Relaxed structures: Pm-3m TiIr3(110) on R-3m GeSb2Te4(0001)

4 cells of TiIr3(110) on 5 of GeSb2Te4(0001), with [001] along [10-10]; the film is strained by −2.0% and −4.0% in the plane and +2.1% along its normal. The learned potential PET-MAD placed the film on the substrate, for up to three pairs of terminations. DFT then relaxed up to 6 Å on each side of the interface, with the rest of the substrate held and the rest of the film rigid, and the same atoms of each slab alone.

The interface (10 Ge, 60 Ir, 20 Sb, 40 Te and 20 Ti atoms), relaxed in r2SCAN+rVV10:
150
Lattice="0 7.3783 0 -10.6496 -3.6891 0 0 0 51.84" pbc="T T F"
Te -10.648 -1.229 6.533
Te -6.388 -1.229 6.533
Te -8.518 2.46 6.533
Te -4.258 2.46 6.533
Te -2.128 6.149 6.533
Sb -8.514 -2.457 8.232
Sb -10.644 1.232 8.232
Sb -6.384 1.232 8.232
Sb -2.124 1.232 8.232
Sb -4.254 4.921 8.232
Te -10.648 -3.687 10.243
Te -8.518 0.002 10.243
Te -4.259 0.002 10.243
Te -6.389 3.692 10.243
Te -2.129 3.692 10.243
Ge -6.39 -1.23 11.899
Ge -8.52 2.459 11.899
Ge -4.26 2.459 11.899
Ge 0 2.459 11.899
Ge -2.13 6.149 11.899
Te -8.52 -2.459 13.588
Te -6.39 1.23 13.588
Te -2.13 1.23 13.588
Te -4.26 4.919 13.588
Te 0 4.919 13.588
Sb -8.52 0 15.597
Sb -4.26 0 15.597
Sb 0 0 15.597
Sb -6.39 3.689 15.597
Sb -2.13 3.689 15.597
Te -6.39 -1.23 17.297
Te -8.52 2.459 17.297
Te -4.26 2.459 17.297
Te 0 2.459 17.297
Te -2.13 6.149 17.297
Te -8.52 -2.459 20.252
Te -6.39 1.23 20.252
Te -2.13 1.23 20.252
Te -4.26 4.919 20.252
Te 0 4.919 20.252
Sb -8.52 0 21.952
Sb -4.26 0 21.952
Sb 0 0 21.952
Sb -6.39 3.689 21.952
Sb -2.13 3.689 21.952
Te -6.39 -1.23 23.96
Te -8.52 2.459 23.96
Te -4.26 2.459 23.96
Te 0 2.459 23.96
Te -2.13 6.149 23.96
Ge -8.52 -2.459 25.649
Ge -6.39 1.23 25.649
Ge -2.13 1.23 25.649
Ge -4.26 4.919 25.649
Ge 0 4.919 25.649
Te -10.646 -3.607 27.245
Te -4.313 0.1 27.282
Te -6.332 3.79 27.304
Te -8.517 0.027 27.357
Te -2.141 3.714 27.355
Sb -8.527 2.413 29.002
Sb -2.134 6.099 28.99
Sb -4.446 2.303 29.349
Sb -6.213 -1.37 29.365
Sb 0 2.817 30.72
Te -0.011 5.637 30.959
Te -6.685 1.159 31.113
Te -3.978 4.843 31.098
Te -7.96 -2.685 31.524
Te -2.705 1.003 31.531
Ir -9.305 -0.831 32.992
Ir -6.65 -0.753 33.046
Ir -4.007 2.926 33.046
Ir -1.352 2.861 32.99
Ir -4.03 -0.766 33.06
Ir -9.322 2.885 33.066
Ir -6.629 2.94 33.065
Ir -1.338 6.584 33.071
Ti -7.994 1.061 34.369
Ir -5.335 1.07 34.434
Ir -0.003 1.072 34.416
Ir -0.007 4.715 34.396
Ir -5.321 4.757 34.438
Ti -2.662 4.752 34.365
Ti -7.988 -2.63 34.499
Ti -2.671 1.063 34.498
Ir -9.321 -0.775 35.796
Ir -6.664 -0.767 35.793
Ir -3.995 -0.775 35.798
Ir -9.323 2.907 35.792
Ir -6.666 2.905 35.803
Ir -3.991 2.925 35.795
Ir -1.333 2.915 35.795
Ir -1.335 6.596 35.795
Ir -7.99 -2.622 37.194
Ir -7.997 1.07 37.185
Ti -5.323 1.067 37.18
Ir -2.665 1.065 37.195
Ti -0.002 1.065 37.163
Ti -5.334 4.757 37.177
Ir -2.663 4.757 37.184
Ti -0.004 4.757 37.183
Ir -9.321 -0.779 38.565
Ir -6.66 -0.777 38.565
Ir -3.996 -0.779 38.565
Ir -9.321 2.911 38.565
Ir -6.66 2.912 38.565
Ir -3.996 2.911 38.565
Ir -1.335 2.912 38.565
Ir -1.335 6.601 38.565
Ti -7.991 -2.622 39.951
Ti -7.991 1.067 39.951
Ir -5.33 1.068 39.951
Ti -2.666 1.067 39.951
Ir -0.005 1.068 39.951
Ir -5.33 4.757 39.951
Ti -2.666 4.756 39.951
Ir -0.005 4.757 39.951
Ir -9.315 -0.778 41.327
Ir -6.664 -0.778 41.326
Ir -3.99 -0.778 41.327
Ir -9.315 2.911 41.327
Ir -6.664 2.911 41.326
Ir -3.99 2.911 41.327
Ir -1.339 2.911 41.326
Ir -1.339 6.6 41.326
Ir -7.989 -2.622 42.745
Ir -7.989 1.067 42.745
Ti -5.329 1.068 42.705
Ir -2.664 1.067 42.745
Ti -0.004 1.068 42.705
Ti -5.329 4.757 42.705
Ir -2.664 4.756 42.745
Ti -0.004 4.758 42.705
Ir -9.333 -0.779 44.126
Ir -6.647 -0.779 44.131
Ir -4.008 -0.779 44.126
Ir -9.333 2.91 44.126
Ir -6.647 2.91 44.131
Ir -4.008 2.91 44.126
Ir -1.322 2.91 44.131
Ir -1.322 6.599 44.131
Ti -7.994 -2.622 45.323
Ti -7.994 1.067 45.323
Ti -2.669 1.067 45.323
Ti -2.669 4.756 45.323
Ir -5.328 1.067 45.416
Ir -0.004 1.067 45.416
Ir -5.328 4.756 45.416
Ir -0.004 4.756 45.416

The strained slab of Pm-3m TiIr3(110) alone (60 Ir and 20 Ti atoms), relaxed in r2SCAN+rVV10:
80
Lattice="0 7.3783 0 -10.6496 -3.6891 0 0 0 25.6" pbc="T T F"
Ir -9.284 -0.624 6.647
Ir -6.707 -0.604 6.647
Ir -3.959 -0.623 6.647
Ir -9.284 3.066 6.647
Ir -6.707 3.085 6.647
Ir -3.959 3.066 6.647
Ir -1.383 3.085 6.647
Ir -1.383 6.774 6.647
Ir -5.333 1.231 7.923
Ir -0.009 1.231 7.923
Ir -5.333 4.92 7.923
Ir -0.009 4.92 7.923
Ti -7.996 -2.458 7.957
Ti -7.996 1.231 7.957
Ti -2.671 1.231 7.957
Ti -2.671 4.92 7.957
Ir -9.329 -0.608 9.318
Ir -6.663 -0.619 9.318
Ir -4.004 -0.608 9.318
Ir -9.329 3.081 9.318
Ir -6.663 3.07 9.318
Ir -4.004 3.081 9.318
Ir -1.338 3.07 9.318
Ir -1.338 6.759 9.318
Ir -7.996 -2.458 10.71
Ir -7.996 1.231 10.71
Ti -5.333 1.231 10.73
Ir -2.671 1.231 10.71
Ti -0.008 1.231 10.73
Ti -5.333 4.92 10.73
Ir -2.671 4.92 10.71
Ti -0.008 4.92 10.73
Ir -9.326 -0.615 12.087
Ir -6.665 -0.613 12.086
Ir -4.001 -0.615 12.087
Ir -9.326 3.074 12.087
Ir -6.665 3.076 12.086
Ir -4.001 3.074 12.087
Ir -1.34 3.076 12.086
Ir -1.34 6.765 12.086
Ti -7.996 -2.458 13.473
Ti -7.996 1.231 13.473
Ir -5.335 1.232 13.473
Ti -2.671 1.231 13.473
Ir -0.01 1.232 13.473
Ir -5.335 4.921 13.473
Ti -2.671 4.92 13.473
Ir -0.01 4.921 13.473
Ir -9.32 -0.614 14.848
Ir -6.669 -0.614 14.848
Ir -3.996 -0.614 14.848
Ir -9.32 3.075 14.848
Ir -6.669 3.075 14.848
Ir -3.996 3.075 14.848
Ir -1.344 3.075 14.848
Ir -1.344 6.764 14.848
Ti -5.334 1.232 16.226
Ti -0.009 1.232 16.226
Ti -5.334 4.921 16.226
Ti -0.009 4.921 16.226
Ir -7.994 -2.458 16.267
Ir -7.994 1.231 16.267
Ir -2.669 1.231 16.267
Ir -2.669 4.92 16.267
Ir -9.338 -0.615 17.647
Ir -4.013 -0.615 17.647
Ir -9.338 3.074 17.647
Ir -4.013 3.074 17.647
Ir -6.652 -0.616 17.653
Ir -6.652 3.074 17.653
Ir -1.327 3.074 17.653
Ir -1.327 6.763 17.653
Ti -7.999 -2.458 18.845
Ti -7.999 1.231 18.845
Ti -2.674 1.231 18.845
Ti -2.674 4.92 18.845
Ir -5.333 1.23 18.938
Ir -0.009 1.23 18.938
Ir -5.333 4.919 18.938
Ir -0.009 4.92 18.938

The interface (10 Ge, 60 Ir, 20 Sb, 40 Te and 20 Ti atoms), relaxed in r2SCAN+rVV10:
150
Lattice="0 7.3783 0 -10.6496 -3.6891 0 0 0 53.76" pbc="T T F"
Te -10.648 -1.229 7.422
Te -6.388 -1.229 7.422
Te -8.518 2.46 7.422
Te -4.258 2.46 7.422
Te -2.128 6.149 7.422
Sb -8.514 -2.457 9.121
Sb -10.644 1.232 9.121
Sb -6.384 1.232 9.121
Sb -2.124 1.232 9.121
Sb -4.254 4.921 9.121
Te -10.648 -3.687 11.132
Te -8.518 0.002 11.132
Te -4.259 0.002 11.132
Te -6.389 3.692 11.132
Te -2.129 3.692 11.132
Ge -6.39 -1.23 12.788
Ge -8.52 2.459 12.788
Ge -4.26 2.459 12.788
Ge 0 2.459 12.788
Ge -2.13 6.149 12.788
Te -8.52 -2.459 14.477
Te -6.39 1.23 14.477
Te -2.13 1.23 14.477
Te -4.26 4.919 14.477
Te 0 4.919 14.477
Sb -8.52 0 16.485
Sb -4.26 0 16.485
Sb 0 0 16.485
Sb -6.39 3.689 16.485
Sb -2.13 3.689 16.485
Te -6.39 -1.23 18.186
Te -8.52 2.459 18.186
Te -4.26 2.459 18.186
Te 0 2.459 18.186
Te -2.13 6.149 18.186
Te -8.52 -2.459 21.141
Te -6.39 1.23 21.141
Te -2.13 1.23 21.141
Te -4.26 4.919 21.141
Te 0 4.919 21.141
Sb -8.52 0 22.841
Sb -4.26 0 22.841
Sb 0 0 22.841
Sb -6.39 3.689 22.841
Sb -2.13 3.689 22.841
Te -6.39 -1.23 24.849
Te -8.52 2.459 24.849
Te -4.26 2.459 24.849
Te 0 2.459 24.849
Te -2.13 6.149 24.849
Ge -8.52 -2.459 26.538
Ge -6.39 1.23 26.538
Ge -2.13 1.23 26.538
Ge -4.26 4.919 26.538
Ge 0 4.919 26.538
Te -10.611 -3.602 28.228
Te -4.262 0.011 28.222
Te -8.555 0.087 28.219
Te -6.394 3.717 28.211
Te -2.136 3.724 28.195
Sb -6.442 -1.416 30.09
Sb -2.092 5.951 30.093
Sb -4.274 2.288 30.167
Sb -10.605 -1.483 30.25
Sb -8.596 2.204 30.256
Te -4.269 4.937 31.778
Te -6.44 1.235 32.162
Te -2.117 1.235 32.169
Te -8.202 -2.485 32.347
Te -0.336 4.894 32.356
Ir -6.942 -0.68 33.917
Ir -6.931 3.093 33.935
Ir -1.6 3.09 33.938
Ir -1.588 6.703 33.919
Ti -4.266 -0.68 34.132
Ti -4.263 3.069 34.124
Ti -9.587 -0.654 34.167
Ti -9.592 3.037 34.168
Ir -8.232 1.195 35.347
Ir -8.24 -2.496 35.43
Ir -5.611 1.194 35.362
Ir -2.923 1.191 35.362
Ir -0.3 1.198 35.352
Ir -5.617 4.886 35.378
Ir -2.914 4.885 35.375
Ir -0.292 4.885 35.43
Ir -4.265 -0.644 36.746
Ir -4.265 3.041 36.746
Ir -9.591 -0.644 36.756
Ti -6.924 -0.636 36.816
Ir -9.589 3.045 36.758
Ti -6.923 3.037 36.824
Ti -1.609 3.035 36.825
Ti -1.607 6.741 36.817
Ir -8.26 -2.484 38.165
Ir -8.258 1.204 38.157
Ir -5.598 1.201 38.15
Ir -2.936 1.202 38.151
Ir -0.274 1.199 38.157
Ir -5.598 4.889 38.156
Ir -2.935 4.892 38.157
Ir -0.273 4.889 38.164
Ti -9.591 -0.645 39.551
Ir -6.93 -0.644 39.551
Ti -4.266 -0.645 39.551
Ti -9.591 3.044 39.551
Ir -6.93 3.046 39.551
Ti -4.266 3.044 39.551
Ir -1.605 3.046 39.551
Ir -1.605 6.735 39.551
Ir -8.258 -2.49 40.937
Ir -8.258 1.199 40.937
Ir -5.597 1.201 40.937
Ir -2.934 1.199 40.937
Ir -0.272 1.201 40.937
Ir -5.597 4.89 40.937
Ir -2.934 4.888 40.937
Ir -0.272 4.89 40.937
Ir -9.59 -0.644 42.304
Ti -6.929 -0.644 42.312
Ir -4.265 -0.644 42.304
Ir -9.59 3.045 42.304
Ti -6.929 3.046 42.312
Ir -4.265 3.045 42.304
Ti -1.604 3.046 42.312
Ti -1.604 6.735 42.312
Ir -8.258 -2.489 43.691
Ir -8.258 1.2 43.691
Ir -5.595 1.198 43.69
Ir -2.934 1.2 43.691
Ir -0.27 1.198 43.69
Ir -5.595 4.887 43.69
Ir -2.934 4.889 43.691
Ir -0.27 4.887 43.69
Ti -9.588 -0.643 45.068
Ir -6.927 -0.644 45.095
Ti -4.263 -0.643 45.068
Ti -9.588 3.046 45.068
Ir -6.927 3.045 45.095
Ti -4.263 3.046 45.068
Ir -1.602 3.045 45.095
Ir -1.602 6.734 45.095
Ir -8.288 -2.491 46.36
Ir -8.288 1.198 46.36
Ir -5.56 1.201 46.358
Ir -2.964 1.198 46.36
Ir -0.235 1.201 46.358
Ir -5.56 4.89 46.358
Ir -2.964 4.887 46.36
Ir -0.235 4.89 46.358

The strained slab of Pm-3m TiIr3(110) alone (60 Ir and 20 Ti atoms), relaxed in r2SCAN+rVV10:
80
Lattice="0 7.3783 0 -10.6496 -3.6891 0 0 0 25.6" pbc="T T F"
Ti -9.596 -0.609 6.74
Ir -6.933 -0.609 6.66
Ti -4.271 -0.609 6.74
Ti -9.596 3.08 6.74
Ir -6.933 3.08 6.66
Ti -4.271 3.08 6.74
Ir -1.609 3.08 6.66
Ir -1.609 6.769 6.66
Ir -8.252 -2.449 7.923
Ir -8.252 1.24 7.923
Ir -5.615 1.231 7.923
Ir -2.927 1.24 7.923
Ir -0.29 1.231 7.923
Ir -5.615 4.92 7.923
Ir -2.927 4.929 7.923
Ir -0.29 4.921 7.923
Ir -9.596 -0.609 9.321
Ir -4.271 -0.609 9.321
Ir -9.596 3.08 9.321
Ir -4.271 3.08 9.321
Ti -6.933 -0.609 9.395
Ti -6.933 3.08 9.395
Ti -1.608 3.08 9.395
Ti -1.608 6.769 9.395
Ir -8.265 -2.454 10.744
Ir -8.265 1.235 10.744
Ir -5.601 1.236 10.744
Ir -2.941 1.235 10.744
Ir -0.276 1.236 10.744
Ir -5.601 4.925 10.744
Ir -2.941 4.925 10.744
Ir -0.276 4.925 10.744
Ti -9.595 -0.609 12.13
Ir -6.934 -0.608 12.13
Ti -4.271 -0.609 12.13
Ti -9.595 3.08 12.13
Ir -6.934 3.081 12.13
Ti -4.271 3.08 12.13
Ir -1.609 3.081 12.13
Ir -1.609 6.77 12.13
Ir -8.263 -2.455 13.516
Ir -8.263 1.234 13.516
Ir -5.601 1.236 13.516
Ir -2.938 1.234 13.516
Ir -0.277 1.236 13.516
Ir -5.601 4.925 13.516
Ir -2.938 4.924 13.516
Ir -0.277 4.925 13.516
Ir -9.594 -0.609 14.883
Ti -6.933 -0.608 14.891
Ir -4.269 -0.609 14.883
Ir -9.594 3.08 14.883
Ti -6.933 3.081 14.891
Ir -4.269 3.08 14.883
Ti -1.608 3.081 14.891
Ti -1.608 6.77 14.891
Ir -8.263 -2.454 16.27
Ir -8.263 1.236 16.27
Ir -5.599 1.234 16.269
Ir -2.938 1.236 16.27
Ir -0.274 1.234 16.269
Ir -5.599 4.923 16.269
Ir -2.938 4.925 16.27
Ir -0.274 4.923 16.269
Ti -9.592 -0.607 17.647
Ti -4.268 -0.607 17.647
Ti -9.592 3.082 17.647
Ti -4.268 3.082 17.647
Ir -6.931 -0.609 17.674
Ir -6.931 3.08 17.674
Ir -1.606 3.08 17.674
Ir -1.606 6.769 17.674
Ir -8.293 -2.455 18.939
Ir -8.293 1.234 18.939
Ir -5.564 1.236 18.937
Ir -2.968 1.234 18.939
Ir -0.24 1.236 18.937
Ir -5.564 4.925 18.937
Ir -2.968 4.923 18.939
Ir -0.24 4.925 18.937
